Relaxed structures: amorphous Sn39In31Si30 oxide

A learned potential made each cell by melting and quenching, and DFT then relaxed it at 0 K.

A cell of the glass, with its volume free (In10O65Si11Sn14), relaxed in r2SCAN+rVV10:
100
Lattice="10.958 0 0 0 10.958 0 0 0 10.958" pbc="T T T"
In 9.121 4.649 0.039
O 3.033 6.712 0.148
O 10.623 8.166 0.254
O 5.534 8.281 0.511
Sn 8.984 1.477 0.66
O 0.881 1.541 0.778
O 2.842 3.637 0.76
O 3.692 1.078 1.013
O 5.324 5.167 1.013
O 7.07 1.627 1.3
O 9.959 3.048 1.298
Sn 6.034 3.411 1.421
O 9.448 6.149 1.532
O 7.753 4.271 1.639
Sn 3.574 5.571 1.636
Si 10.251 7.549 1.693
Sn 2.057 0.195 1.811
Sn 1.026 3.299 1.851
In 4.898 8.882 2.29
O 8.922 0.372 2.362
O 9.265 8.656 2.393
O 2.955 9.572 2.641
O 0.589 7.322 2.688
O 0.397 10.264 2.81
O 2.394 4.784 2.972
O 4.433 6.857 3.048
Si 9.729 10.065 3.026
O 1.921 1.897 3.06
O 5.411 2.597 3.119
O 10.938 4.345 3.145
O 5.868 10.498 3.074
Sn 7.001 1.191 3.308
In 8.856 4.834 3.271
O 8.212 2.729 4.144
O 6.636 5.662 4.246
Sn 0.92 5.813 4.17
In 1.565 8.909 4.163
In 3.516 2.499 4.256
Si 5.421 6.763 4.391
O 5.865 8.331 4.438
O 9.226 10.102 4.533
O 3.822 0.505 4.772
O 9.836 5.927 4.751
O 2.117 7.161 4.938
Sn 5.43 10.24 5.121
O 6.733 0.786 5.219
O 4.414 3.951 5.353
O 10.234 3.27 5.54
O 1.065 10.434 5.63
Si 8.836 2.474 5.663
O 1.728 4.741 5.81
O 4.778 6.454 5.91
In 6.407 4.498 5.989
O 10.573 8.154 6.123
O 3.705 9.322 6.112
O 2.235 2.131 6.207
O 9.29 1.052 6.34
Sn 10.126 10.037 6.273
Sn 2.771 0.214 6.507
In 9.623 6.501 6.721
O 7.829 3.184 6.763
Sn 0.726 3.267 6.824
Sn 3.492 4.853 6.912
O 6.151 9.703 7.042
O 7.511 6.119 7.113
In 4.76 8.026 7.36
O 4.433 0.699 7.561
O 5.269 4.245 7.78
O 10.58 4.934 7.817
O 9.094 10.041 8.002
Si 5.718 10.909 8.126
O 10.919 2.076 8.336
O 1.995 4.184 8.313
O 3.751 6.383 8.33
O 1.883 10.861 8.326
In 8.917 1.167 8.425
O 6.816 1.099 8.465
Si 7.528 6.465 8.712
O 0.4 8.929 8.793
O 8.991 7.178 8.898
In 6.517 3.175 8.979
Si 0.74 5.044 9.016
O 6.332 7.588 9.038
O 1.295 6.54 9.171
O 3.019 8.549 9.206
Si 1.754 9.557 9.32
O 5.457 10.007 9.469
O 2.779 2.039 9.615
O 7.484 5.128 9.638
Si 2.799 6.951 9.55
Sn 9.614 8.981 9.71
Sn 1.013 1.194 9.769
O 8.388 2.634 9.972
O 9.943 0.304 10.246
Si 6.321 8.842 10.217
O 0.192 4.468 10.409
O 7.823 9.328 10.511
O 5.145 2.795 10.61
O 1.683 10.329 10.752
Si 3.593 2.336 10.951

A cell of the glass, with its volume free (In10O63Si11Sn13), relaxed in r2SCAN+rVV10:
97
Lattice="10.8302 0 0 0 10.8302 0 0 0 10.8302" pbc="T T T"
Sn 7.2 4.236 0.131
O 1.018 9.972 0.443
Si 5.188 6.508 0.48
O 9.385 7.85 0.646
O 5.752 2.99 0.694
O 6.679 6.061 1.033
O 8.887 4.808 1.109
In 3.051 8.291 1.181
In 7.571 0.881 1.317
O 3.72 10.218 1.398
In 2.234 0.797 1.523
Sn 10.259 3.426 1.564
O 4.063 6.62 1.608
O 1.084 7.461 1.825
Sn 10.605 9.005 1.844
O 6.582 9.837 2.105
O 9.356 10.555 2.135
In 8.404 6.469 2.18
O 0.65 1.868 2.29
Si 5.414 2.937 2.275
O 8.9 2.32 2.572
O 5.997 1.488 2.747
O 3.832 2.99 2.721
O 6.312 4.115 2.904
O 0.107 4.772 2.963
In 4.865 10.602 3.087
O 9.318 8.041 3.291
Sn 1.467 6.357 3.447
O 0.772 9.87 3.434
Sn 10.165 1.081 3.621
In 7.838 9.495 3.602
O 2.914 7.889 3.678
O 2.962 0.378 3.765
O 2.961 5.202 3.919
O 5.521 6.701 3.936
Si 3.303 3.646 4.171
O 8.206 5.827 4.221
Si 4.305 7.617 4.474
O 8.568 0.322 4.58
Sn 6.257 4.992 4.642
Si 1.799 10.441 4.59
O 2.056 2.868 4.744
O 4.964 9.159 4.666
O 0.144 6.57 4.922
In 10.024 4.607 4.983
O 0.665 0.648 5.226
O 9.923 2.549 5.175
O 4.636 3.607 5.181
O 7.464 8.522 5.407
Sn 9.165 7.369 5.496
O 6.068 0.747 5.645
O 7.488 3.632 5.614
Sn 7.951 1.662 5.918
O 2.367 9.73 5.949
O 3.96 7.126 5.973
Sn 1.018 2.339 6.371
Sn 5.968 9.612 6.427
O 10.106 8.8 6.462
O 0.651 4.302 6.568
O 6.068 5.625 6.622
O 9.043 5.732 6.75
O 2.805 1.343 6.896
In 4.846 2.096 6.887
O 9.281 0.918 7.217
Si 4.909 6.691 7.202
Si 2.849 10.563 7.287
Sn 7.586 4.466 7.541
O 4.439 10.404 7.56
O 6.909 2.28 7.708
O 5.694 8.016 7.704
O 7.307 10.153 7.802
Sn 9.351 9.777 7.953
O 3.904 5.986 8.208
O 9.09 3.376 8.3
O 0.895 2.424 8.434
O 4.63 3.436 8.394
In 10.758 4.598 8.468
O 1.836 10.277 8.529
O 8.418 8.134 9.047
Sn 8.331 1.507 9.071
Si 3.94 4.66 9.138
O 7.112 5.199 9.268
O 0.013 8.575 9.273
O 2.386 4.273 9.482
O 9.596 0.042 9.59
In 6.559 9.162 9.585
O 10.175 6.056 9.677
Si 1.634 2.835 9.841
Si 1.412 9.29 9.766
Si 9.688 7.534 9.879
O 2.53 8.21 10.038
O 6.949 0.286 10.244
O 4.747 5.183 10.448
O 2.534 1.789 10.608
O 5.335 7.948 10.602
O 0.338 3.446 10.654
O 8.333 2.512 10.821

A cell of the glass, with its volume free (In10O65Si11Sn14), relaxed in r2SCAN+rVV10:
100
Lattice="10.8308 0 0 0 10.8308 0 0 0 10.8308" pbc="T T T"
O 9.91 6.07 0.13
Si 9.496 2.078 0.275
Sn 4.988 7.732 0.317
O 0.098 1.233 0.356
O 3.199 1.664 0.497
In 6.811 0.191 0.739
O 7.004 3.869 0.774
O 2.301 4.018 0.781
Si 2.914 5.478 0.806
Sn 0.268 10.024 0.811
O 4.52 5.8 0.904
O 0.959 8.127 1.141
In 3.604 10.608 1.261
O 10.379 3.309 1.371
O 8.334 1.72 1.46
Sn 1.497 2.355 1.529
O 3.508 8.49 1.531
In 6.468 5.651 1.775
O 8.588 7.674 1.793
Sn 10.069 5.263 1.932
Si 2.15 7.77 2.142
O 2.399 6.186 2.205
O 6.036 7.64 2.246
O 1.762 0.355 2.3
O 5.242 0.615 2.296
O 7.336 9.927 2.538
O 10.158 10.109 2.514
Sn 7.468 3.023 2.708
Si 7.46 8.316 2.748
O 8.301 4.841 2.791
O 5.773 4.135 3.128
O 0.025 6.282 3.313
O 1.391 3.039 3.4
O 1.953 8.534 3.556
Sn 0.608 10.404 4.016
Sn 6.099 10.829 4
O 7.09 1.839 4.155
O 7.608 8.001 4.337
O 5.074 9.008 4.419
O 3.55 4.043 4.477
Si 5.1 4.448 4.598
Si 2.007 3.635 4.744
O 5.162 6.061 4.795
O 10.502 1.001 4.958
Sn 3.213 8.746 5.141
O 10.66 8.948 5.201
O 2.392 10.535 5.214
In 0.247 6.799 5.266
O 7.45 10.714 5.513
O 5 0.79 5.554
O 1.113 4.765 5.563
Sn 6.093 7.546 5.684
O 5.913 3.66 5.789
O 2.141 7.325 6.003
In 8.786 9.174 6.009
O 2.054 2.613 6.058
O 9.193 6.971 6.188
Sn 6.628 1.549 6.513
In 3.236 1.046 6.674
O 4.369 8.185 6.774
In 10.517 1.1 6.945
O 6.828 6.077 7.112
O 6.998 8.626 7.067
O 8.42 2.184 7.207
O 3.517 5.109 7.465
Si 8.456 6.277 7.454
Sn 1.506 4.096 7.559
O 9.076 4.815 7.609
O 4.841 2.234 7.733
In 5.489 4.493 7.687
O 1.39 0.259 7.834
O 10.624 2.983 7.806
O 9.336 10.346 7.808
Sn 2.973 6.974 7.911
O 1.07 5.986 8.131
O 6.786 0.287 8.236
Si 8.97 3.361 8.284
In 5.535 9.358 8.449
O 3.718 10.604 8.493
O 1.834 8.527 8.577
O 8.932 7.14 8.721
O 2.261 2.785 8.832
O 7.217 3.662 8.826
Si 2.154 10.107 8.862
Si 8.204 10.597 8.938
O 4.524 7.638 9.198
Sn 3.954 2.244 9.596
O 4.962 4.034 9.8
O 7.531 9.351 9.821
O 9.295 3.127 9.895
In 0.566 7.159 9.87
O 8.664 0.718 10.188
Si 6.407 3.346 10.212
O 10.129 8.918 10.26
O 5.907 1.792 10.432
O 2.446 6.356 10.359
O 1.956 10.256 10.468
Sn 8.517 7.662 10.575
O 6.751 6.729 10.71
O 5.215 9.764 10.829

A cell of the glass, with its volume free (In12O66Si10Sn14), relaxed in r2SCAN+rVV10:
102
Lattice="10.9893 0 0 0 10.9893 0 0 0 10.9893" pbc="T T T"
O 2.466 0.376 0.264
O 10.724 1.387 0.333
In 0.463 5.987 0.618
Sn 6.588 10.052 0.633
O 0.382 9.679 0.658
O 2.508 5.643 1.08
O 7.65 0.795 1.155
In 4.185 1.669 1.21
O 9.398 6.61 1.19
O 2.392 2.964 1.272
O 7.112 4.764 1.273
O 8.192 8.97 1.323
O 10.657 4.222 1.367
Si 1.598 10.541 1.377
O 4.27 7.569 1.532
Si 2.738 4.335 2.046
Sn 8.861 4.574 2.009
In 5.503 5.858 1.975
O 2.619 9.433 1.976
In 0.329 2.347 2.066
O 5.32 9.944 2.148
Si 4.086 8.936 2.401
Sn 9.781 8.235 2.475
O 1.198 0.516 2.594
Si 7.558 1.614 2.591
O 6.112 2.309 2.614
O 8.847 2.619 2.565
O 4.269 4.309 2.606
O 0.511 7.057 2.567
O 3.66 1.39 3.221
O 1.695 4.538 3.254
O 10.347 9.888 3.277
O 7.744 0.443 3.697
O 8.543 5.296 3.801
O 6.142 6.609 3.782
O 4.037 8.554 3.964
O 8.628 7.865 4.112
O 0.351 2.342 4.232
In 4.744 2.787 4.243
Sn 1.498 6.287 4.184
Si 7.701 6.561 4.33
In 2.06 0.87 4.559
O 3.292 5.952 4.988
Si 7.036 0.154 5.127
O 5.924 9.985 5.084
O 0.761 7.861 5.202
In 10.159 9.752 5.244
Si 4.398 9.453 5.285
O 0.117 5.277 5.397
O 6.174 1.52 5.46
Sn 10.4 3.396 5.568
O 5.53 4.222 5.619
O 3.244 10.483 5.593
O 8.487 3.207 5.671
O 3.1 2.363 5.752
Sn 5.029 6.244 5.798
O 7.215 6.439 5.883
O 0.487 0.223 6.039
O 8.286 10.679 6.085
O 4.626 8.256 6.426
Sn 6.799 2.969 6.698
Sn 10.891 6.923 6.731
O 9.941 8.662 6.989
Si 3.197 2.519 7.356
O 10.722 2.756 7.492
O 9.493 5.712 7.493
O 2.273 3.794 7.738
O 1.471 6.374 7.71
Sn 7.573 6.249 7.835
Sn 0.525 0.827 7.898
O 4.749 2.465 7.856
O 5.497 6.407 7.878
O 7.318 1.561 8.033
O 7.375 8.286 8.027
O 7.225 4.266 8.138
In 8.611 9.945 8.089
O 2.456 1.247 8.21
O 4.951 10.463 8.259
Sn 5.389 8.45 8.421
Si 1.815 5.084 8.623
O 9.838 0.48 8.814
In 9.663 4.086 8.893
O 1.144 9.948 9.05
Sn 5.784 1.16 9.168
O 3.127 5.405 9.445
O 3.692 8.401 9.499
In 3.17 10.476 9.504
O 0.507 4.815 9.627
O 9.869 8.626 9.735
O 8.11 5.866 9.759
O 7.582 10.803 9.877
Si 0.414 8.949 10.16
O 8.522 3.114 10.309
In 6.55 4.313 10.255
O 6.276 8.457 10.402
O 1.292 7.582 10.477
Sn 8.979 1.186 10.57
O 5.423 2.606 10.57
Sn 3.511 6.821 10.71
In 8.234 7.655 10.688
O 4.999 0.138 10.798
O 5.259 5.847 10.89
